Relaxed structures from a DFT study of Ti at the coincidence interface of Mo(110) with Ti-terminated TiN(111)

They can include metastable forms and reference structures, such as a clean host or a free molecule. Learned potentials proposed many of the starting structures, and made any amorphous part.

A periodic cell (Mo83N39Ti53), relaxed in r2SCAN with the first 40 atoms held:
175
Lattice="7.2762 2.5725 0 -1.819 12.8626 0 1.4082 1.3979 23.1221" pbc="T T T"
N 3.259 3.461 18.85
N 6.189 3.461 18.849
N 0.016 13.747 18.849
N 1.681 6.017 18.855
N 4.643 6.024 18.851
N 7.595 6.029 18.851
N 3.031 8.578 18.867
N 5.992 8.583 18.862
N 7.358 11.148 18.868
N 1.496 11.155 18.86
N 4.421 11.15 18.865
N 2.935 13.741 18.851
N 5.852 13.734 18.855
Ti 1.846 2.611 20.042
Ti 4.768 2.605 20.049
Ti 3.209 5.189 20.025
Ti 6.176 5.189 20.032
Ti 1.546 7.737 20.031
Ti 4.521 7.745 20.024
Ti 7.502 7.755 20.022
Ti 2.92 10.304 20.05
Ti 5.861 10.306 20.041
Ti -0.001 10.304 20.053
Ti 1.472 12.885 20.053
Ti 4.369 12.88 20.054
Ti 5.852 15.462 20.052
Mo 3.229 3.897 22.427
Mo 5.931 3.897 22.409
Mo 2.426 6.517 22.389
Mo 5.132 6.501 22.402
Mo 7.82 6.482 22.423
Mo 1.534 9.121 22.399
Mo 4.26 9.118 22.399
Mo 6.982 9.105 22.392
Mo 0.562 11.66 22.371
Mo 3.323 11.675 22.378
Mo 6.073 11.687 22.39
Mo -0.437 14.193 22.389
Mo 2.311 14.204 22.375
Mo 5.072 14.217 22.37
Mo 0.954 1.244 1.492
Mo 0.056 3.822 1.524
Mo 2.776 3.82 1.516
Mo 5.502 3.816 1.508
Mo 1.895 6.394 1.508
Mo 4.615 6.394 1.521
Mo 0.98 8.972 1.47
Mo 3.714 8.972 1.483
Mo 6.446 8.967 1.492
Mo 0.051 11.542 1.471
Mo 2.785 11.546 1.466
Mo 5.522 11.547 1.467
Mo 1.865 14.106 1.484
Mo 4.595 14.11 1.475
Mo 1.878 2.532 3.725
Mo 4.6 2.534 3.718
Mo 0.97 5.108 3.723
Mo 3.7 5.106 3.729
Mo 6.429 5.104 3.73
Mo 0.064 7.684 3.709
Mo 2.789 7.683 3.715
Mo 5.516 7.683 3.721
Mo -0.845 10.253 3.697
Mo 1.885 10.258 3.707
Mo 4.614 10.254 3.702
Mo 0.962 12.828 3.705
Mo 3.697 12.827 3.698
Mo 5.509 15.395 3.719
Mo 0.971 8.965 5.93
Mo 3.701 8.967 5.938
Mo 6.435 8.966 5.939
Mo 0.063 11.543 5.937
Mo 2.784 11.538 5.921
Mo 5.513 11.546 5.938
Mo 4.619 14.12 5.932
Mo 0.976 1.253 5.957
Mo 0.058 3.824 5.963
Mo 2.785 3.823 5.961
Mo 5.521 3.823 5.964
Mo 1.881 6.393 5.953
Mo 4.607 6.394 5.958
Mo 1.892 14.11 5.959
Mo 0.047 7.683 8.148
Mo 4.612 10.242 8.134
Mo -0.813 10.255 8.142
Mo 1.888 10.263 8.137
Mo 1.888 2.534 8.198
Mo 4.616 2.55 8.188
Mo 0.958 5.106 8.187
Mo 3.697 5.099 8.193
Mo 6.435 5.104 8.195
Mo 2.766 7.683 8.161
Mo 5.497 7.685 8.175
Mo 0.977 12.836 8.173
Ti 3.724 12.829 8.157
Mo 5.534 15.396 8.185
Mo 1.032 1.275 10.413
Mo 2.775 3.814 10.412
Mo 5.543 3.828 10.412
Mo 1.814 6.355 10.382
Mo 4.547 6.359 10.387
Mo 7.293 6.373 10.399
Mo 3.642 8.948 10.392
Mo 6.364 8.931 10.389
Mo 0.922 8.959 10.394
Mo 0.137 11.582 10.365
Mo 2.824 11.565 10.368
Mo 5.49 11.567 10.363
Mo 1.976 14.138 10.395
Mo 4.709 14.157 10.391
Ti 1.81 2.6 12.727
Ti 4.705 2.598 12.731
Ti 0.345 5.178 12.735
Ti 3.273 5.178 12.73
Ti 6.186 5.176 12.727
Ti 4.671 7.749 12.743
Ti 1.421 12.878 12.736
Ti 4.356 12.871 12.745
Ti 5.787 15.454 12.728
Ti 1.703 7.744 12.753
Ti 0.042 10.294 12.754
Ti 3.014 10.296 12.758
Ti 6.002 10.306 12.753
N 3.257 1.737 13.93
N 1.775 4.329 13.918
N 4.698 4.323 13.923
N 7.615 4.317 13.928
N 0.224 6.903 13.912
N 3.18 6.906 13.912
N 6.122 6.906 13.914
N 1.572 9.461 13.928
N 4.537 9.469 13.919
N 0.008 12.02 13.931
N 2.944 12.023 13.929
N 5.891 12.028 13.928
N 4.358 14.596 13.93
Ti 3.223 3.463 15.128
Ti 6.149 3.458 15.127
Ti 1.702 6.046 15.133
Ti 4.64 6.043 15.13
Ti 7.571 6.04 15.129
Ti 0.136 8.605 15.138
Ti 3.088 8.612 15.137
Ti 6.035 8.617 15.134
Ti 1.513 11.171 15.133
Ti 4.46 11.174 15.133
Ti -0.02 13.744 15.126
Ti 2.911 13.74 15.126
Ti 5.846 13.741 15.128
N 1.792 2.598 16.385
N 4.72 2.597 16.388
N 3.198 5.17 16.382
N 6.136 5.171 16.383
N 1.629 7.741 16.391
N 4.581 7.741 16.386
N 7.53 7.742 16.383
N 0.066 10.312 16.398
N 3.008 10.312 16.398
N 5.955 10.313 16.395
N 1.477 12.884 16.395
N 4.407 12.884 16.397
N 5.827 15.458 16.392
Ti 1.748 4.311 17.647
Ti 3.122 6.874 17.642
Ti 6.074 6.879 17.643
Ti 1.563 9.437 17.648
Ti 4.503 9.438 17.646
Ti 7.448 9.441 17.644
Ti 5.904 12.012 17.65
Ti 4.693 4.314 17.651
Ti 7.632 4.314 17.654
Ti 0.047 12.021 17.653
Ti 2.974 12.016 17.652
Ti 1.47 14.603 17.655
Ti 4.398 14.598 17.654

A periodic cell (Mo83N39Ti53), relaxed in r2SCAN with the first 40 atoms held:
175
Lattice="7.2762 2.5725 0 -1.819 12.8626 0 1.4082 1.3979 23.1221" pbc="T T T"
N 3.259 3.461 18.85
N 6.189 3.461 18.849
N 0.016 13.747 18.849
N 1.681 6.017 18.855
N 4.643 6.024 18.851
N 7.595 6.029 18.851
N 3.031 8.578 18.867
N 5.992 8.583 18.862
N 7.358 11.148 18.868
N 1.496 11.155 18.86
N 4.421 11.15 18.865
N 2.935 13.741 18.851
N 5.852 13.734 18.855
Ti 1.846 2.611 20.042
Ti 4.768 2.605 20.049
Ti 3.209 5.189 20.025
Ti 6.176 5.189 20.032
Ti 1.546 7.737 20.031
Ti 4.521 7.745 20.024
Ti 7.502 7.755 20.022
Ti 2.92 10.304 20.05
Ti 5.861 10.306 20.041
Ti -0.001 10.304 20.053
Ti 1.472 12.885 20.053
Ti 4.369 12.88 20.054
Ti 5.852 15.462 20.052
Mo 3.229 3.897 22.427
Mo 5.931 3.897 22.409
Mo 2.426 6.517 22.389
Mo 5.132 6.501 22.402
Mo 7.82 6.482 22.423
Mo 1.534 9.121 22.399
Mo 4.26 9.118 22.399
Mo 6.982 9.105 22.392
Mo 0.562 11.66 22.371
Mo 3.323 11.675 22.378
Mo 6.073 11.687 22.39
Mo -0.437 14.193 22.389
Mo 2.311 14.204 22.375
Mo 5.072 14.217 22.37
Mo 0.953 1.243 1.492
Mo 0.055 3.822 1.524
Mo 2.774 3.82 1.515
Mo 5.498 3.819 1.506
Mo 1.892 6.395 1.509
Mo 4.613 6.395 1.52
Mo 0.979 8.974 1.47
Mo 3.712 8.972 1.481
Mo 6.442 8.969 1.491
Mo 0.049 11.543 1.467
Mo 2.784 11.547 1.464
Mo 5.519 11.548 1.468
Mo 1.863 14.106 1.485
Mo 4.593 14.111 1.471
Mo 1.876 2.535 3.723
Mo 4.6 2.535 3.717
Mo 0.965 5.108 3.721
Mo 3.696 5.109 3.73
Mo 6.425 5.105 3.725
Mo 0.057 7.683 3.714
Mo 2.783 7.683 3.715
Mo 5.512 7.683 3.72
Mo -0.853 10.255 3.694
Mo 1.877 10.256 3.7
Mo 4.606 10.256 3.704
Mo 0.96 12.828 3.702
Mo 3.693 12.826 3.701
Mo 5.506 15.399 3.711
Mo 0.96 8.974 5.929
Mo 3.694 8.969 5.932
Mo 6.428 8.968 5.94
Mo 0.054 11.543 5.938
Mo 2.777 11.546 5.931
Mo 5.507 11.541 5.937
Mo 4.607 14.114 5.944
Mo 0.969 1.252 5.955
Mo 0.055 3.827 5.96
Mo 2.782 3.826 5.962
Mo 5.513 3.825 5.962
Mo 1.878 6.402 5.957
Mo 4.605 6.395 5.95
Mo 1.879 14.115 5.951
Mo 0.036 7.686 8.146
Mo 2.753 7.675 8.146
Mo -0.84 10.265 8.141
Mo 1.886 10.254 8.146
Mo 4.598 10.26 8.131
Mo 1.88 2.535 8.194
Mo 4.613 2.541 8.188
Mo 0.949 5.103 8.183
Mo 3.684 5.103 8.189
Mo 6.426 5.104 8.188
Mo 5.483 7.684 8.181
Mo 0.974 12.838 8.164
Mo 3.709 12.836 8.158
Mo 5.525 15.408 8.181
Mo 1.017 1.271 10.409
Mo 2.762 3.812 10.409
Mo 5.53 3.831 10.41
Mo 4.553 6.343 10.382
Mo 1.804 6.367 10.385
Mo 7.286 6.372 10.402
Ti 3.64 8.947 10.372
Mo 6.385 8.93 10.386
Mo 0.877 8.966 10.389
Mo 5.483 11.54 10.379
Mo 0.118 11.582 10.362
Mo 2.795 11.596 10.357
Mo 1.953 14.146 10.398
Mo 4.689 14.154 10.381
Ti 1.81 2.597 12.728
Ti 4.705 2.594 12.729
Ti 0.351 5.173 12.739
Ti 3.275 5.177 12.727
Ti 6.189 5.169 12.731
Ti 4.682 7.738 12.744
Ti 1.42 12.88 12.739
Ti 4.361 12.873 12.745
Ti 5.786 15.452 12.73
Ti 1.71 7.741 12.751
Ti 0.048 10.295 12.754
Ti 3.019 10.313 12.764
Ti 6.01 10.307 12.761
N 3.257 1.737 13.933
N 1.779 4.326 13.92
N 4.698 4.32 13.924
N 7.617 4.314 13.93
N 0.23 6.901 13.916
N 3.182 6.902 13.915
N 6.122 6.902 13.915
N 1.577 9.461 13.926
N 4.544 9.47 13.916
N 0.011 12.021 13.933
N 2.947 12.023 13.932
N 5.896 12.029 13.929
N 4.361 14.594 13.933
Ti 3.224 3.461 15.128
Ti 6.15 3.456 15.128
Ti 1.703 6.044 15.133
Ti 4.642 6.041 15.132
Ti 7.573 6.038 15.132
Ti 0.142 8.606 15.139
Ti 3.093 8.613 15.134
Ti 6.033 8.615 15.132
Ti 1.516 11.17 15.133
Ti 4.465 11.171 15.134
Ti -0.019 13.743 15.128
Ti 2.912 13.739 15.128
Ti 5.849 13.738 15.13
N 1.794 2.598 16.387
N 4.721 2.597 16.389
N 3.199 5.169 16.383
N 6.137 5.169 16.384
N 1.632 7.74 16.39
N 4.582 7.741 16.386
N 7.531 7.742 16.383
N 0.068 10.311 16.399
N 3.01 10.312 16.397
N 5.958 10.312 16.395
N 1.478 12.884 16.396
N 4.408 12.882 16.398
N 5.828 15.457 16.392
Ti 1.749 4.311 17.649
Ti 3.123 6.874 17.642
Ti 6.075 6.88 17.643
Ti 1.564 9.437 17.649
Ti 4.503 9.437 17.646
Ti 7.449 9.44 17.645
Ti 4.694 4.314 17.652
Ti 7.632 4.315 17.655
Ti 0.048 12.02 17.654
Ti 2.975 12.016 17.652
Ti 5.905 12.013 17.652
Ti 1.47 14.603 17.656
Ti 4.398 14.598 17.655

A periodic cell (Mo83N39Ti53), relaxed in r2SCAN with the first 40 atoms held:
175
Lattice="7.2762 2.5725 0 -1.819 12.8626 0 1.4082 1.3979 23.1221" pbc="T T T"
N 3.259 3.461 18.85
N 6.189 3.461 18.849
N 0.016 13.747 18.849
N 1.681 6.017 18.855
N 4.643 6.024 18.851
N 7.595 6.029 18.851
N 3.031 8.578 18.867
N 5.992 8.583 18.862
N 7.358 11.148 18.868
N 1.496 11.155 18.86
N 4.421 11.15 18.865
N 2.935 13.741 18.851
N 5.852 13.734 18.855
Ti 1.846 2.611 20.042
Ti 4.768 2.605 20.049
Ti 3.209 5.189 20.025
Ti 6.176 5.189 20.032
Ti 1.546 7.737 20.031
Ti 4.521 7.745 20.024
Ti 7.502 7.755 20.022
Ti 2.92 10.304 20.05
Ti 5.861 10.306 20.041
Ti -0.001 10.304 20.053
Ti 1.472 12.885 20.053
Ti 4.369 12.88 20.054
Ti 5.852 15.462 20.052
Mo 3.229 3.897 22.427
Mo 5.931 3.897 22.409
Mo 2.426 6.517 22.389
Mo 5.132 6.501 22.402
Mo 7.82 6.482 22.423
Mo 1.534 9.121 22.399
Mo 4.26 9.118 22.399
Mo 6.982 9.105 22.392
Mo 0.562 11.66 22.371
Mo 3.323 11.675 22.378
Mo 6.073 11.687 22.39
Mo -0.437 14.193 22.389
Mo 2.311 14.204 22.375
Mo 5.072 14.217 22.37
Mo 0.953 1.243 1.493
Mo 0.056 3.823 1.529
Mo 2.775 3.821 1.519
Mo 5.5 3.818 1.506
Mo 1.893 6.396 1.508
Mo 4.614 6.396 1.522
Mo 0.98 8.976 1.471
Mo 3.713 8.971 1.483
Mo 6.445 8.97 1.491
Mo 0.05 11.543 1.467
Mo 2.784 11.547 1.464
Mo 5.519 11.549 1.467
Mo 1.863 14.109 1.486
Mo 4.594 14.111 1.472
Mo 1.88 2.54 3.732
Mo 4.605 2.537 3.718
Mo 0.965 5.113 3.724
Mo 3.698 5.11 3.726
Mo 6.43 5.107 3.728
Mo 0.057 7.684 3.709
Mo 2.783 7.686 3.713
Mo 5.511 7.682 3.728
Mo -0.85 10.258 3.696
Mo 1.88 10.257 3.7
Mo 4.608 10.257 3.704
Mo 0.963 12.831 3.707
Mo 3.695 12.831 3.701
Mo 5.511 15.403 3.713
Mo 4.609 6.404 5.944
Mo 0.964 8.976 5.929
Mo 3.7 8.973 5.937
Mo 6.428 8.977 5.94
Mo 0.059 11.546 5.941
Mo 2.785 11.549 5.936
Mo 5.512 11.55 5.935
Mo 4.613 14.118 5.943
Mo 0.97 1.252 5.957
Mo 0.055 3.827 5.959
Mo 2.78 3.822 5.951
Mo 5.51 3.83 5.97
Mo 1.882 6.396 5.955
Mo 1.88 14.117 5.953
Mo 0.045 7.688 8.148
Mo -0.837 10.262 8.15
Mo 1.888 10.258 8.137
Mo 4.607 10.26 8.136
Mo 1.883 2.548 8.197
Mo 4.622 2.531 8.189
Mo 0.936 5.114 8.181
Ti 3.683 5.114 8.192
Mo 6.435 5.106 8.196
Mo 2.76 7.702 8.157
Mo 5.496 7.678 8.174
Mo 0.977 12.839 8.17
Mo 3.708 12.843 8.16
Mo 5.528 15.41 8.185
Mo 1.017 1.266 10.412
Mo 2.758 3.811 10.418
Mo 5.519 3.838 10.407
Mo 1.826 6.347 10.376
Mo 4.54 6.372 10.401
Mo 7.284 6.374 10.401
Mo 6.366 8.943 10.39
Mo 0.925 8.97 10.393
Mo 3.64 8.951 10.39
Mo 0.127 11.582 10.362
Mo 2.819 11.576 10.353
Mo 5.504 11.559 10.37
Mo 1.953 14.146 10.4
Mo 4.692 14.152 10.387
Ti 1.81 2.597 12.726
Ti 4.707 2.59 12.732
Ti 0.346 5.177 12.734
Ti 3.274 5.176 12.73
Ti 6.187 5.173 12.73
Ti 1.708 7.743 12.75
Ti 4.677 7.745 12.741
Ti 1.423 12.873 12.734
Ti 4.358 12.868 12.744
Ti 5.786 15.451 12.729
Ti 0.042 10.291 12.755
Ti 3.021 10.296 12.756
Ti 6.004 10.305 12.758
N 3.257 1.735 13.931
N 1.777 4.326 13.918
N 4.698 4.32 13.922
N 7.616 4.314 13.928
N 0.227 6.901 13.913
N 3.182 6.903 13.911
N 6.124 6.902 13.914
N 1.576 9.459 13.926
N 4.54 9.467 13.919
N 0.01 12.019 13.932
N 2.946 12.021 13.93
N 5.893 12.027 13.93
N 4.359 14.592 13.932
Ti 3.224 3.461 15.128
Ti 6.149 3.456 15.127
Ti 1.703 6.044 15.131
Ti 4.641 6.041 15.13
Ti 7.572 6.038 15.13
Ti 0.139 8.604 15.138
Ti 3.09 8.611 15.137
Ti 6.037 8.613 15.135
Ti 1.515 11.167 15.132
Ti 4.463 11.172 15.135
Ti -0.018 13.742 15.126
Ti 2.911 13.738 15.127
Ti 5.847 13.739 15.128
N 1.793 2.596 16.385
N 4.72 2.596 16.389
N 3.199 5.169 16.382
N 6.137 5.17 16.383
N 1.631 7.739 16.391
N 4.582 7.74 16.386
N 7.531 7.741 16.383
N 0.067 10.31 16.398
N 3.009 10.311 16.398
N 5.956 10.312 16.395
N 1.478 12.883 16.395
N 4.408 12.882 16.397
N 5.827 15.457 16.392
Ti 1.748 4.311 17.647
Ti 3.123 6.873 17.642
Ti 6.075 6.879 17.644
Ti 1.563 9.437 17.649
Ti 4.503 9.437 17.646
Ti 7.448 9.44 17.644
Ti 4.694 4.314 17.651
Ti 7.632 4.314 17.654
Ti 0.048 12.021 17.653
Ti 2.974 12.015 17.651
Ti 5.904 12.012 17.651
Ti 1.47 14.602 17.656
Ti 4.398 14.598 17.654

A periodic cell (Mo83N39Ti53), relaxed in r2SCAN with the first 40 atoms held:
175
Lattice="7.2762 2.5725 0 -1.819 12.8626 0 1.4082 1.3979 23.1221" pbc="T T T"
N 3.259 3.461 18.85
N 6.189 3.461 18.849
N 0.016 13.747 18.849
N 1.681 6.017 18.855
N 4.643 6.024 18.851
N 7.595 6.029 18.851
N 3.031 8.578 18.867
N 5.992 8.583 18.862
N 7.358 11.148 18.868
N 1.496 11.155 18.86
N 4.421 11.15 18.865
N 2.935 13.741 18.851
N 5.852 13.734 18.855
Ti 1.846 2.611 20.042
Ti 4.768 2.605 20.049
Ti 3.209 5.189 20.025
Ti 6.176 5.189 20.032
Ti 1.546 7.737 20.031
Ti 4.521 7.745 20.024
Ti 7.502 7.755 20.022
Ti 2.92 10.304 20.05
Ti 5.861 10.306 20.041
Ti -0.001 10.304 20.053
Ti 1.472 12.885 20.053
Ti 4.369 12.88 20.054
Ti 5.852 15.462 20.052
Mo 3.229 3.897 22.427
Mo 5.931 3.897 22.409
Mo 2.426 6.517 22.389
Mo 5.132 6.501 22.402
Mo 7.82 6.482 22.423
Mo 1.534 9.121 22.399
Mo 4.26 9.118 22.399
Mo 6.982 9.105 22.392
Mo 0.562 11.66 22.371
Mo 3.323 11.675 22.378
Mo 6.073 11.687 22.39
Mo -0.437 14.193 22.389
Mo 2.311 14.204 22.375
Mo 5.072 14.217 22.37
Mo 0.955 1.242 1.497
Mo 0.056 3.822 1.524
Mo 2.775 3.821 1.517
Mo 5.501 3.819 1.504
Mo 1.895 6.394 1.507
Mo 4.615 6.395 1.521
Mo 0.981 8.973 1.472
Mo 3.714 8.97 1.478
Mo 6.445 8.97 1.496
Mo 0.05 11.542 1.468
Mo 2.784 11.546 1.47
Mo 5.52 11.547 1.468
Mo 1.865 14.108 1.481
Mo 4.594 14.111 1.474
Mo 1.878 2.532 3.726
Mo 4.601 2.534 3.719
Mo 0.969 5.109 3.726
Mo 3.7 5.106 3.726
Mo 6.428 5.105 3.73
Mo 0.063 7.682 3.708
Mo 2.789 7.684 3.714
Mo 5.515 7.683 3.721
Mo -0.849 10.255 3.695
Mo 1.884 10.254 3.699
Mo 4.612 10.259 3.711
Mo 0.961 12.823 3.713
Mo 3.692 12.829 3.699
Mo 5.506 15.399 3.711
Mo 1.883 6.394 5.946
Mo 0.966 8.972 5.94
Mo 3.7 8.964 5.934
Mo 6.428 8.967 5.944
Mo 2.787 11.545 5.932
Mo 5.511 11.539 5.919
Mo 0.066 11.55 5.925
Mo 0.975 1.252 5.96
Mo 0.057 3.823 5.963
Mo 2.785 3.825 5.966
Mo 5.514 3.824 5.96
Mo 4.606 6.394 5.959
Mo 1.886 14.117 5.95
Mo 4.617 14.112 5.951
Mo 0.05 7.671 8.144
Ti -0.828 10.258 8.139
Mo 1.903 10.254 8.132
Mo 4.601 10.262 8.137
Mo 1.891 2.534 8.195
Mo 4.619 2.539 8.193
Mo 0.951 5.111 8.186
Mo 3.69 5.104 8.193
Mo 6.43 5.1 8.196
Mo 2.767 7.683 8.164
Mo 5.492 7.681 8.176
Mo 0.986 12.826 8.173
Mo 3.705 12.835 8.16
Mo 5.527 15.416 8.179
Mo 1.028 1.27 10.41
Mo 2.772 3.816 10.408
Mo 5.538 3.829 10.415
Mo 1.808 6.354 10.387
Mo 4.544 6.359 10.388
Mo 7.289 6.371 10.398
Mo 3.634 8.943 10.395
Mo 6.359 8.934 10.386
Mo 0.904 8.976 10.38
Mo 5.495 11.547 10.385
Mo 0.143 11.587 10.371
Mo 2.821 11.575 10.357
Mo 4.709 14.146 10.377
Mo 1.964 14.15 10.403
Ti 1.81 2.599 12.728
Ti 4.706 2.595 12.727
Ti 0.345 5.177 12.734
Ti 3.274 5.178 12.73
Ti 6.185 5.175 12.728
Ti 1.706 7.744 12.749
Ti 4.673 7.748 12.743
Ti 1.422 12.876 12.733
Ti 4.357 12.871 12.746
Ti 5.785 15.455 12.732
Ti 0.038 10.294 12.755
Ti 3.022 10.297 12.757
Ti 6.004 10.305 12.761
N 3.256 1.737 13.931
N 1.776 4.329 13.918
N 4.697 4.323 13.923
N 7.616 4.316 13.928
N 0.227 6.901 13.914
N 3.179 6.906 13.91
N 6.122 6.905 13.914
N 1.574 9.462 13.925
N 4.539 9.468 13.92
N 0.009 12.021 13.93
N 2.944 12.023 13.929
N 5.892 12.028 13.93
N 4.359 14.594 13.931
Ti 3.223 3.463 15.128
Ti 6.148 3.458 15.127
Ti 1.702 6.045 15.132
Ti 4.639 6.044 15.131
Ti 7.572 6.039 15.129
Ti 0.137 8.606 15.137
Ti 3.088 8.611 15.137
Ti 6.036 8.616 15.135
Ti 1.513 11.17 15.131
Ti 4.462 11.174 15.136
Ti -0.02 13.743 15.126
Ti 2.911 13.741 15.126
Ti 5.847 13.74 15.129
N 1.792 2.598 16.385
N 4.72 2.597 16.388
N 3.198 5.17 16.382
N 6.136 5.171 16.382
N 1.631 7.741 16.391
N 4.581 7.741 16.386
N 7.53 7.742 16.384
N 0.067 10.311 16.398
N 3.008 10.312 16.397
N 5.956 10.313 16.396
N 1.477 12.883 16.395
N 4.407 12.883 16.397
N 5.827 15.458 16.392
Ti 1.748 4.311 17.648
Ti 3.123 6.874 17.642
Ti 6.075 6.879 17.643
Ti 1.563 9.437 17.648
Ti 4.503 9.437 17.646
Ti 7.449 9.441 17.644
Ti 4.693 4.314 17.651
Ti 7.632 4.315 17.654
Ti 0.048 12.021 17.653
Ti 2.974 12.016 17.652
Ti 5.904 12.012 17.65
Ti 1.47 14.603 17.655
Ti 4.398 14.598 17.654

A periodic cell (Mo83N39Ti53), relaxed in r2SCAN with the first 40 atoms held:
175
Lattice="7.2762 2.5725 0 -1.819 12.8626 0 1.4082 1.3979 23.1221" pbc="T T T"
N 3.259 3.461 18.85
N 6.189 3.461 18.849
N 0.016 13.747 18.849
N 1.681 6.017 18.855
N 4.643 6.024 18.851
N 7.595 6.029 18.851
N 3.031 8.578 18.867
N 5.992 8.583 18.862
N 7.358 11.148 18.868
N 1.496 11.155 18.86
N 4.421 11.15 18.865
N 2.935 13.741 18.851
N 5.852 13.734 18.855
Ti 1.846 2.611 20.042
Ti 4.768 2.605 20.049
Ti 3.209 5.189 20.025
Ti 6.176 5.189 20.032
Ti 1.546 7.737 20.031
Ti 4.521 7.745 20.024
Ti 7.502 7.755 20.022
Ti 2.92 10.304 20.05
Ti 5.861 10.306 20.041
Ti -0.001 10.304 20.053
Ti 1.472 12.885 20.053
Ti 4.369 12.88 20.054
Ti 5.852 15.462 20.052
Mo 3.229 3.897 22.427
Mo 5.931 3.897 22.409
Mo 2.426 6.517 22.389
Mo 5.132 6.501 22.402
Mo 7.82 6.482 22.423
Mo 1.534 9.121 22.399
Mo 4.26 9.118 22.399
Mo 6.982 9.105 22.392
Mo 0.562 11.66 22.371
Mo 3.323 11.675 22.378
Mo 6.073 11.687 22.39
Mo -0.437 14.193 22.389
Mo 2.311 14.204 22.375
Mo 5.072 14.217 22.37
Mo 0.954 1.244 1.493
Mo 0.056 3.822 1.524
Mo 2.775 3.821 1.517
Mo 5.5 3.818 1.505
Mo 1.894 6.396 1.511
Mo 4.614 6.394 1.52
Mo 0.98 8.974 1.473
Mo 3.714 8.971 1.48
Mo 6.445 8.967 1.491
Mo 0.05 11.543 1.467
Mo 2.784 11.546 1.466
Mo 5.519 11.547 1.472
Mo 1.865 14.105 1.486
Mo 4.595 14.112 1.471
Mo 1.878 2.534 3.726
Mo 4.602 2.534 3.72
Mo 0.969 5.11 3.727
Mo 3.699 5.108 3.729
Mo 6.428 5.106 3.726
Mo 0.063 7.687 3.716
Mo 2.789 7.683 3.713
Mo 5.517 7.684 3.72
Mo -0.852 10.256 3.697
Mo 1.881 10.255 3.697
Mo 4.612 10.254 3.702
Mo 0.96 12.828 3.703
Mo 3.693 12.824 3.708
Mo 5.507 15.398 3.713
Mo 0.964 8.965 5.92
Mo 3.695 8.972 5.945
Mo 6.428 8.965 5.94
Mo 0.065 11.541 5.945
Mo 5.515 11.545 5.93
Mo 2.792 11.552 5.918
Mo 4.613 14.119 5.943
Mo 0.969 1.252 5.955
Mo 0.056 3.823 5.963
Mo 2.785 3.824 5.966
Mo 5.516 3.826 5.966
Mo 1.877 6.395 5.95
Mo 4.609 6.395 5.951
Mo 1.886 14.115 5.953
Mo 0.041 7.691 8.147
Mo -0.846 10.261 8.145
Ti 1.889 10.258 8.127
Mo 4.618 10.254 8.131
Mo 1.888 2.531 8.196
Mo 4.624 2.538 8.191
Mo 0.948 5.107 8.187
Mo 3.686 5.11 8.193
Mo 6.426 5.105 8.197
Mo 2.772 7.67 8.158
Mo 5.495 7.681 8.178
Mo 0.981 12.847 8.167
Mo 3.717 12.826 8.162
Mo 5.531 15.406 8.184
Mo 1.025 1.271 10.413
Mo 2.77 3.813 10.407
Mo 5.536 3.83 10.411
Mo 1.806 6.356 10.384
Mo 4.54 6.359 10.393
Mo 7.287 6.37 10.399
Mo 6.356 8.931 10.389
Mo 0.912 8.96 10.4
Mo 3.62 8.96 10.382
Mo 0.144 11.575 10.356
Mo 2.833 11.578 10.366
Mo 5.502 11.555 10.376
Mo 1.962 14.144 10.4
Mo 4.699 14.158 10.386
Ti 1.809 2.598 12.728
Ti 4.706 2.594 12.729
Ti 0.346 5.177 12.733
Ti 3.274 5.177 12.728
Ti 6.185 5.175 12.729
Ti 4.674 7.748 12.74
Ti 1.422 12.876 12.736
Ti 4.357 12.869 12.743
Ti 5.786 15.451 12.728
Ti 1.708 7.743 12.755
Ti 0.04 10.294 12.756
Ti 3.018 10.296 12.759
Ti 6.006 10.306 12.758
N 3.257 1.736 13.931
N 1.776 4.328 13.918
N 4.697 4.322 13.922
N 7.615 4.315 13.928
N 0.227 6.901 13.913
N 3.181 6.904 13.912
N 6.121 6.905 13.912
N 1.573 9.461 13.927
N 4.539 9.468 13.919
N 0.01 12.02 13.931
N 2.944 12.022 13.93
N 5.892 12.027 13.93
N 4.358 14.594 13.932
Ti 3.223 3.462 15.127
Ti 6.149 3.457 15.126
Ti 1.702 6.044 15.133
Ti 4.639 6.043 15.13
Ti 7.571 6.04 15.129
Ti 0.138 8.605 15.139
Ti 3.088 8.611 15.136
Ti 6.035 8.615 15.134
Ti 1.513 11.168 15.133
Ti 4.461 11.174 15.135
Ti -0.021 13.742 15.125
Ti 2.91 13.739 15.126
Ti 5.846 13.74 15.129
N 1.792 2.598 16.385
N 4.72 2.597 16.388
N 3.198 5.17 16.382
N 6.136 5.17 16.383
N 1.631 7.74 16.391
N 4.582 7.741 16.386
N 7.53 7.742 16.383
N 0.066 10.311 16.399
N 3.009 10.312 16.398
N 5.956 10.312 16.395
N 1.477 12.884 16.395
N 4.407 12.883 16.398
N 5.827 15.458 16.392
Ti 1.749 4.311 17.647
Ti 3.123 6.874 17.642
Ti 6.075 6.879 17.643
Ti 1.563 9.437 17.649
Ti 4.503 9.437 17.646
Ti 7.449 9.44 17.643
Ti 4.694 4.314 17.651
Ti 7.632 4.314 17.654
Ti 0.048 12.02 17.653
Ti 2.974 12.016 17.652
Ti 5.904 12.012 17.65
Ti 1.47 14.603 17.655
Ti 4.398 14.598 17.654
